Relaxed structures from a DFT study of As on Ge's site at the 30° Shockley partial in Ge (Fd-3m)

They can include metastable forms and reference structures, such as a clean host or a free molecule. Learned potentials proposed many of the starting structures, and made any amorphous part.

The defect in the dipole's cell (AsGe575, net moment 0.6 μB), relaxed in r2SCAN:
576
Lattice="21.4749 -19.7064 0.976 20.3655 19.7064 -0.8394 0 0 16.0607" pbc="T T T"
Ge 12.515 9.42 -0.335
Ge 28.771 10.253 -0.282
Ge 17.224 6.145 -0.16
Ge 26.49 6.966 -0.194
Ge 26.471 9.415 -0.2
Ge 14.854 10.234 -0.21
Ge 14.884 12.705 -0.188
Ge 21.94 2.86 -0.053
Ge 17.279 3.686 -0.091
Ge 24.241 3.688 -0.085
Ge 24.186 6.141 -0.138
Ge 19.545 6.959 -0.132
Ge 19.526 9.417 -0.145
Ge 21.846 10.235 -0.143
Ge 21.855 12.693 -0.112
Ge 17.222 13.516 -0.12
Ge 24.169 13.514 -0.142
Ge 24.207 15.97 -0.073
Ge 17.286 15.977 -0.038
Ge 19.624 16.808 -0.016
Ge 19.746 -0.417 0.086
Ge 15.199 0.405 0.075
Ge 22.045 0.405 0.061
Ge 12.934 -0.43 0.158
Ge 12.97 -2.9 0.288
Ge 26.889 -2.865 0.258
Ge 29.328 -6.95 0.42
Ge 10.748 -6.301 0.459
Ge 31.664 -6.097 0.53
Ge 10.741 -3.895 0.459
Ge 31.657 -3.599 0.453
Ge 8.412 -7.022 0.584
Ge 6.143 -2.896 0.703
Ge 34.024 -2.852 0.895
Ge 6.202 -0.411 0.877
Ge 3.945 0.427 0.976
Ge 41.295 -0.427 1.111
Ge 39.012 0.422 1.17
Ge 4.231 2.885 1.197
Ge 6.6 3.686 1.276
Ge 34.323 -0.398 1.356
Ge 6.647 6.153 1.365
Ge 34.578 3.762 1.49
Ge 34.581 6.208 1.537
Ge 8.996 6.938 1.58
Ge 11.347 10.266 1.644
Ge 32.253 3.036 1.717
Ge 29.956 7.011 1.667
Ge 29.945 9.452 1.694
Ge 9.599 -0.653 1.795
Ge 11.435 2.809 1.755
Ge 13.754 3.669 1.837
Ge 13.711 6.135 1.75
Ge 27.663 6.162 1.801
Ge 16.039 6.958 1.832
Ge 16.03 9.423 1.811
Ge 25.313 10.229 1.818
Ge 25.314 12.678 1.845
Ge 18.458 2.863 1.94
Ge 25.412 2.868 1.923
Ge 20.769 3.682 1.943
Ge 27.702 3.709 1.852
Ge 20.711 6.138 1.885
Ge 23.024 6.957 1.872
Ge 23.002 9.411 1.86
Ge 18.359 10.237 1.859
Ge 18.377 12.698 1.891
Ge 20.703 13.518 1.906
Ge 30.069 -0.396 2.011
Ge 25.553 0.413 2.012
Ge 20.756 15.976 1.983
Ge 23.077 16.807 1.96
Ge 16.287 -0.419 2.136
Ge 23.252 -0.419 2.057
Ge 11.748 0.383 2.139
Ge 18.586 0.409 2.092
Ge 18.768 -16.813 2.188
Ge 21.09 -15.983 2.168
Ge 21.14 -13.524 2.244
Ge 21.066 -3.69 2.205
Ge 16.421 -2.875 2.225
Ge 23.379 -2.872 2.208
Ge 16.527 -12.689 2.304
Ge 23.467 -12.706 2.26
Ge 16.524 -10.238 2.329
Ge 23.483 -10.244 2.291
Ge 18.837 -9.42 2.289
Ge 25.813 -9.43 2.34
Ge 18.812 -6.965 2.277
Ge 25.803 -6.964 2.319
Ge 14.174 -6.164 2.346
Ge 21.126 -6.147 2.264
Ge 14.129 -3.71 2.293
Ge 28.086 -3.671 2.311
Ge 28.134 -6.141 2.402
Ge 9.582 -3.009 2.434
Ge 30.419 -2.825 2.404
As 32.252 0.649 2.377
Ge 30.493 -10.282 2.509
Ge 11.896 -9.457 2.454
Ge 11.883 -7.018 2.479
Ge 32.844 -6.954 2.574
Ge 7.256 -6.218 2.611
Ge 7.278 -3.779 2.656
Ge 35.193 -6.169 2.785
Ge 7.575 0.375 2.801
Ge 35.245 -3.701 2.881
Ge 37.612 -2.899 2.955
Ge 2.83 -0.427 2.977
Ge 0.546 0.417 3.038
Ge 37.901 -0.441 3.169
Ge 35.651 0.423 3.291
Ge 7.799 2.824 3.265
Ge 35.708 2.903 3.455
Ge 10.175 6.078 3.624
Ge 33.432 7.017 3.566
Ge 10.17 3.582 3.689
Ge 31.082 3.884 3.702
Ge 31.096 6.296 3.686
Ge 12.51 6.936 3.73
Ge 12.516 9.421 3.682
Ge 28.788 10.237 3.732
Ge 26.501 6.972 3.819
Ge 26.477 9.422 3.814
Ge 14.852 10.24 3.807
Ge 14.876 12.713 3.835
Ge 14.949 2.854 3.889
Ge 28.852 2.901 3.862
Ge 17.271 3.679 3.927
Ge 24.249 3.686 3.93
Ge 17.217 6.139 3.857
Ge 24.197 6.141 3.875
Ge 19.539 6.957 3.884
Ge 19.525 9.416 3.869
Ge 21.845 10.236 3.872
Ge 21.861 12.694 3.901
Ge 17.216 13.518 3.903
Ge 24.179 13.515 3.871
Ge 24.227 15.973 3.937
Ge 28.902 0.435 4
Ge 21.948 2.862 3.959
Ge 17.272 15.979 3.99
Ge 19.609 16.808 4.007
Ge 19.794 -0.414 4.088
Ge 26.638 -0.419 4.071
Ge 15.073 0.402 4.124
Ge 22.093 0.408 4.063
Ge 22.22 -16.818 4.167
Ge 17.647 -15.973 4.224
Ge 24.559 -15.988 4.19
Ge 17.594 -3.694 4.231
Ge 24.557 -3.696 4.239
Ge 19.896 -2.869 4.202
Ge 12.766 -0.456 4.237
Ge 17.675 -13.517 4.292
Ge 24.619 -13.527 4.271
Ge 19.991 -12.698 4.262
Ge 26.959 -12.717 4.339
Ge 19.995 -10.241 4.292
Ge 15.369 -9.42 4.348
Ge 22.315 -9.425 4.295
Ge 15.346 -6.97 4.341
Ge 22.293 -6.967 4.281
Ge 24.616 -6.154 4.31
Ge 17.652 -6.148 4.286
Ge 12.972 -2.903 4.311
Ge 26.873 -2.866 4.281
Ge 13.069 -10.259 4.429
Ge 26.985 -10.246 4.362
Ge 29.335 -6.951 4.437
Ge 29.325 -9.435 4.488
Ge 10.7 -6.171 4.484
Ge 31.674 -6.103 4.543
Ge 10.684 -3.709 4.492
Ge 31.693 -3.61 4.479
Ge 8.408 -7.022 4.6
Ge 6.186 -2.926 4.708
Ge 6.399 -0.46 4.823
Ge 34.079 -2.873 4.891
Ge 4.097 0.407 4.94
Ge 32.316 0.641 5.006
Ge 34.463 -0.44 5.249
Ge 41.227 -0.427 5.17
Ge 38.94 0.416 5.246
Ge 4.254 2.876 5.201
Ge 6.614 3.677 5.271
Ge 6.657 6.148 5.37
Ge 34.594 3.792 5.481
Ge 34.596 6.227 5.549
Ge 32.298 3.014 5.603
Ge 9.002 6.937 5.59
Ge 29.952 7.016 5.736
Ge 29.945 9.454 5.735
Ge 11.346 10.267 5.661
Ge 11.403 2.791 5.785
Ge 13.7 6.123 5.77
Ge 27.658 6.164 5.824
Ge 16.032 6.95 5.848
Ge 16.028 9.416 5.825
Ge 25.311 10.226 5.834
Ge 30.241 -0.383 5.924
Ge 25.406 2.869 5.948
Ge 13.736 3.651 5.858
Ge 27.694 3.713 5.87
Ge 20.714 6.138 5.897
Ge 23.026 6.956 5.883
Ge 23.001 9.41 5.874
Ge 18.358 10.232 5.874
Ge 18.382 12.693 5.903
Ge 25.308 12.674 5.866
Ge 20.708 13.516 5.917
Ge 18.463 2.864 5.952
Ge 20.772 3.683 5.956
Ge 20.764 15.975 5.991
Ge 23.089 16.808 5.966
Ge 16.324 -0.421 6.101
Ge 23.225 -0.418 6.104
Ge 18.614 0.41 6.073
Ge 25.516 0.414 6.078
Ge 18.756 -16.817 6.216
Ge 21.081 -15.984 6.191
Ge 21.064 -3.69 6.223
Ge 16.426 -2.876 6.231
Ge 23.375 -2.872 6.227
Ge 21.134 -13.524 6.263
Ge 16.537 -12.677 6.314
Ge 23.461 -12.703 6.279
Ge 16.529 -10.228 6.345
Ge 23.481 -10.242 6.307
Ge 18.841 -9.415 6.306
Ge 18.812 -6.961 6.297
Ge 25.805 -6.962 6.333
Ge 21.125 -6.146 6.283
Ge 14.135 -3.713 6.314
Ge 28.099 -3.667 6.323
Ge 11.576 0.358 6.263
Ge 11.897 -9.461 6.442
Ge 25.812 -9.428 6.357
Ge 11.887 -7.025 6.441
Ge 14.18 -6.167 6.354
Ge 28.138 -6.138 6.413
Ge 30.434 -2.815 6.402
Ge 30.494 -10.283 6.524
Ge 32.84 -6.953 6.597
Ge 7.248 -6.224 6.633
Ge 9.549 -2.999 6.583
Ge 7.255 -3.787 6.704
Ge 35.184 -6.163 6.814
Ge 35.233 -3.694 6.92
Ge 2.898 -0.425 6.933
Ge 7.389 0.412 6.926
Ge 37.59 -2.888 6.983
Ge 0.612 0.418 7.007
Ge 37.739 -0.418 7.236
Ge 9.528 -0.647 7.259
Ge 7.763 2.845 7.299
Ge 35.437 0.456 7.359
Ge 35.659 2.92 7.475
Ge 10.166 6.082 7.643
Ge 33.434 7.019 7.581
Ge 10.152 3.589 7.712
Ge 31.148 3.707 7.697
Ge 31.141 6.17 7.695
Ge 12.504 6.937 7.747
Ge 12.515 9.42 7.696
Ge 28.771 10.252 7.748
Ge 26.491 6.966 7.838
Ge 26.471 9.415 7.831
Ge 14.854 10.234 7.821
Ge 14.884 12.703 7.845
Ge 14.965 2.853 7.9
Ge 28.862 2.897 7.867
Ge 17.279 3.687 7.94
Ge 24.241 3.688 7.948
Ge 17.224 6.145 7.871
Ge 24.186 6.141 7.893
Ge 19.545 6.959 7.899
Ge 19.526 9.418 7.885
Ge 21.845 10.235 7.888
Ge 21.854 12.693 7.919
Ge 17.222 13.517 7.911
Ge 24.169 13.514 7.889
Ge 29.062 0.452 7.953
Ge 21.94 2.861 7.977
Ge 17.286 15.978 7.994
Ge 24.206 15.971 7.958
Ge 19.624 16.809 8.014
Ge 19.746 -0.416 8.115
Ge 26.759 -0.414 8.056
Ge 15.2 0.405 8.106
Ge 22.045 0.406 8.091
Ge 22.235 -16.817 8.175
Ge 17.618 -15.979 8.244
Ge 24.572 -15.99 8.194
Ge 17.586 -3.692 8.249
Ge 19.888 -2.87 8.219
Ge 12.935 -0.43 8.189
Ge 17.663 -13.52 8.31
Ge 24.626 -13.529 8.279
Ge 19.982 -12.701 8.28
Ge 26.966 -12.725 8.348
Ge 19.995 -10.243 8.308
Ge 22.315 -9.425 8.312
Ge 22.298 -6.965 8.296
Ge 17.641 -6.147 8.303
Ge 24.621 -6.15 8.324
Ge 24.565 -3.69 8.252
Ge 12.97 -2.9 8.319
Ge 26.887 -2.866 8.292
Ge 26.987 -10.252 8.375
Ge 13.052 -10.24 8.446
Ge 15.363 -9.425 8.364
Ge 15.335 -6.975 8.359
Ge 29.324 -9.436 8.502
Ge 29.329 -6.951 8.453
Ge 10.748 -6.301 8.489
Ge 10.741 -3.895 8.49
Ge 31.672 -3.598 8.497
Ge 8.412 -7.023 8.613
Ge 31.664 -6.094 8.561
Ge 6.143 -2.897 8.734
Ge 34.041 -2.838 8.921
Ge 6.201 -0.412 8.908
Ge 3.944 0.427 9.006
Ge 41.291 -0.426 9.139
Ge 39.007 0.42 9.201
Ge 4.231 2.885 9.227
Ge 6.599 3.686 9.307
Ge 34.263 -0.389 9.378
Ge 6.647 6.152 9.396
Ge 34.562 3.775 9.524
Ge 34.587 6.213 9.568
Ge 8.996 6.938 9.61
Ge 32.26 3 9.745
Ge 29.956 7.014 9.7
Ge 29.945 9.452 9.724
Ge 11.346 10.267 9.675
Ge 9.598 -0.653 9.826
Ge 11.435 2.809 9.786
Ge 13.711 6.135 9.781
Ge 27.665 6.159 9.831
Ge 16.03 9.424 9.843
Ge 25.313 10.229 9.849
Ge 13.754 3.669 9.868
Ge 27.705 3.706 9.886
Ge 20.712 6.138 9.915
Ge 16.039 6.959 9.863
Ge 23.025 6.956 9.902
Ge 23.003 9.411 9.891
Ge 18.359 10.238 9.89
Ge 18.377 12.699 9.922
Ge 25.315 12.678 9.875
Ge 20.702 13.518 9.937
Ge 30.09 -0.396 10.039
Ge 25.549 0.412 10.045
Ge 18.458 2.863 9.971
Ge 25.415 2.867 9.953
Ge 20.769 3.682 9.974
Ge 20.755 15.977 10.014
Ge 23.077 16.807 9.991
Ge 23.25 -0.418 10.088
Ge 18.589 0.409 10.123
Ge 18.766 -16.815 10.22
Ge 21.088 -15.985 10.198
Ge 21.067 -3.69 10.235
Ge 23.378 -2.872 10.239
Ge 16.288 -0.419 10.167
Ge 11.748 0.383 10.17
Ge 21.139 -13.526 10.274
Ge 16.528 -12.683 10.334
Ge 23.465 -12.708 10.29
Ge 23.481 -10.247 10.321
Ge 18.838 -9.417 10.319
Ge 18.814 -6.963 10.307
Ge 25.798 -6.97 10.349
Ge 21.127 -6.146 10.295
Ge 14.129 -3.71 10.323
Ge 28.083 -3.683 10.343
Ge 16.422 -2.875 10.255
Ge 16.527 -10.233 10.36
Ge 25.81 -9.434 10.37
Ge 14.174 -6.163 10.377
Ge 28.127 -6.148 10.432
Ge 30.401 -2.822 10.426
Ge 32.239 0.642 10.375
Ge 30.493 -10.282 10.539
Ge 11.896 -9.456 10.485
Ge 11.883 -7.018 10.509
Ge 9.582 -3.01 10.464
Ge 32.844 -6.953 10.604
Ge 7.257 -6.22 10.642
Ge 7.278 -3.781 10.686
Ge 35.192 -6.166 10.817
Ge 7.574 0.374 10.831
Ge 35.244 -3.7 10.907
Ge 37.611 -2.896 10.985
Ge 2.828 -0.427 11.008
Ge 0.542 0.417 11.068
Ge 37.894 -0.438 11.202
Ge 35.641 0.405 11.296
Ge 7.799 2.824 11.295
Ge 35.701 2.889 11.473
Ge 33.429 7.018 11.593
Ge 10.17 3.582 11.719
Ge 31.095 3.888 11.715
Ge 10.175 6.078 11.654
Ge 31.094 6.294 11.718
Ge 12.516 9.422 11.712
Ge 12.51 6.937 11.761
Ge 26.503 6.971 11.849
Ge 26.478 9.421 11.845
Ge 14.851 10.242 11.839
Ge 28.789 10.234 11.765
Ge 14.95 2.854 11.919
Ge 28.867 2.892 11.887
Ge 17.217 6.139 11.888
Ge 24.198 6.14 11.906
Ge 19.54 6.957 11.914
Ge 19.525 9.416 11.899
Ge 21.845 10.236 11.902
Ge 14.874 12.716 11.866
Ge 21.861 12.694 11.931
Ge 17.215 13.519 11.934
Ge 24.179 13.515 11.901
Ge 28.9 0.423 12.016
Ge 21.949 2.862 11.99
Ge 17.271 3.679 11.958
Ge 24.25 3.685 11.959
Ge 17.27 15.98 12.018
Ge 24.227 15.973 11.967
Ge 19.608 16.808 12.038
Ge 19.797 -0.413 12.12
Ge 26.638 -0.416 12.103
Ge 22.096 0.409 12.096
Ge 22.219 -16.818 12.197
Ge 24.558 -15.989 12.22
Ge 19.897 -2.869 12.232
Ge 15.074 0.401 12.155
Ge 17.636 -15.976 12.252
Ge 17.673 -13.519 12.32
Ge 24.619 -13.528 12.301
Ge 19.988 -12.7 12.292
Ge 19.994 -10.242 12.323
Ge 22.314 -9.426 12.326
Ge 22.293 -6.968 12.312
Ge 24.614 -6.155 12.34
Ge 17.652 -6.147 12.316
Ge 17.595 -3.694 12.262
Ge 24.557 -3.697 12.269
Ge 12.972 -2.903 12.342
Ge 26.87 -2.864 12.308
Ge 12.767 -0.457 12.267
Ge 26.958 -12.717 12.369
Ge 26.985 -10.247 12.392
Ge 15.369 -9.419 12.378
Ge 15.347 -6.969 12.371
Ge 13.07 -10.259 12.46
Ge 29.324 -9.435 12.518
Ge 29.334 -6.951 12.465
Ge 10.7 -6.172 12.515
Ge 10.684 -3.709 12.523
Ge 31.688 -3.603 12.498
Ge 8.409 -7.024 12.632
Ge 31.672 -6.097 12.57
Ge 6.186 -2.927 12.739
Ge 34.076 -2.86 12.912
Ge 6.398 -0.46 12.853
Ge 32.312 0.634 12.938
Ge 4.096 0.407 12.971
Ge 41.225 -0.426 13.204
Ge 4.253 2.876 13.231
Ge 34.447 -0.426 13.27
Ge 38.939 0.417 13.274
Ge 6.614 3.677 13.302
Ge 6.657 6.148 13.4
Ge 34.585 3.786 13.498
Ge 32.296 2.984 13.612
Ge 34.594 6.221 13.573
Ge 9.002 6.938 13.62
Ge 11.345 10.269 13.691
Ge 11.403 2.791 13.816
Ge 13.7 6.123 13.8
Ge 29.954 7.013 13.768
Ge 29.946 9.451 13.77
Ge 30.267 -0.371 13.934
Ge 13.736 3.651 13.888
Ge 27.697 3.711 13.886
Ge 20.714 6.138 13.927
Ge 27.659 6.163 13.853
Ge 16.032 6.95 13.878
Ge 23.026 6.956 13.912
Ge 16.028 9.416 13.855
Ge 23.001 9.409 13.904
Ge 18.358 10.232 13.904
Ge 25.312 10.225 13.864
Ge 18.382 12.693 13.933
Ge 25.309 12.674 13.897
Ge 20.708 13.516 13.948
Ge 18.463 2.863 13.983
Ge 25.409 2.869 13.977
Ge 20.773 3.682 13.986
Ge 20.764 15.975 14.021
Ge 23.089 16.808 13.996
Ge 16.325 -0.421 14.131
Ge 23.23 -0.418 14.14
Ge 18.615 0.41 14.104
Ge 25.522 0.414 14.111
Ge 18.754 -16.816 14.242
Ge 21.079 -15.984 14.221
Ge 21.134 -13.525 14.293
Ge 16.534 -12.679 14.342
Ge 23.46 -12.703 14.309
Ge 23.481 -10.241 14.337
Ge 18.84 -9.416 14.336
Ge 18.812 -6.962 14.327
Ge 21.125 -6.146 14.314
Ge 14.135 -3.714 14.345
Ge 21.065 -3.69 14.254
Ge 28.098 -3.665 14.349
Ge 16.426 -2.876 14.262
Ge 23.375 -2.872 14.257
Ge 11.575 0.358 14.293
Ge 16.529 -10.23 14.374
Ge 25.812 -9.427 14.387
Ge 25.805 -6.961 14.363
Ge 14.18 -6.167 14.385
Ge 28.138 -6.136 14.441
Ge 30.429 -2.803 14.419
Ge 11.897 -9.462 14.472
Ge 11.887 -7.026 14.473
Ge 30.494 -10.282 14.554
Ge 32.838 -6.95 14.622
Ge 9.549 -2.999 14.614
Ge 7.248 -6.224 14.663
Ge 7.255 -3.788 14.735
Ge 35.181 -6.156 14.846
Ge 35.227 -3.682 14.941
Ge 37.588 -2.887 15.014
Ge 2.898 -0.425 14.965
Ge 0.612 0.418 15.038
Ge 7.389 0.412 14.956
Ge 9.528 -0.647 15.289
Ge 37.743 -0.419 15.273
Ge 7.763 2.846 15.329
Ge 35.439 0.463 15.36
Ge 35.661 2.923 15.489
Ge 33.435 7.015 15.606
Ge 10.152 3.589 15.742
Ge 31.147 3.69 15.695
Ge 10.166 6.082 15.673
Ge 31.145 6.161 15.729
Ge 12.504 6.937 15.777
Ge 14.965 2.853 15.93
Ge 28.856 2.903 15.893
Ge 29.082 0.462 15.954
Ge 26.774 -0.413 16.091
Ge 22.235 -16.817 16.205
Ge 24.572 -15.99 16.224
Ge 19.888 -2.871 16.249
Ge 17.621 -15.979 16.272
Ge 17.663 -13.52 16.337
Ge 24.626 -13.529 16.309
Ge 19.982 -12.701 16.31
Ge 19.995 -10.242 16.338
Ge 22.316 -9.424 16.342
Ge 22.299 -6.965 16.326
Ge 17.64 -6.148 16.334
Ge 17.585 -3.692 16.279
Ge 24.565 -3.688 16.283
Ge 26.966 -12.724 16.378
Ge 26.987 -10.251 16.405
Ge 15.363 -9.427 16.394
Ge 15.335 -6.976 16.39
Ge 24.623 -6.148 16.354
Ge 13.052 -10.243 16.477
Ge 29.324 -9.435 16.532
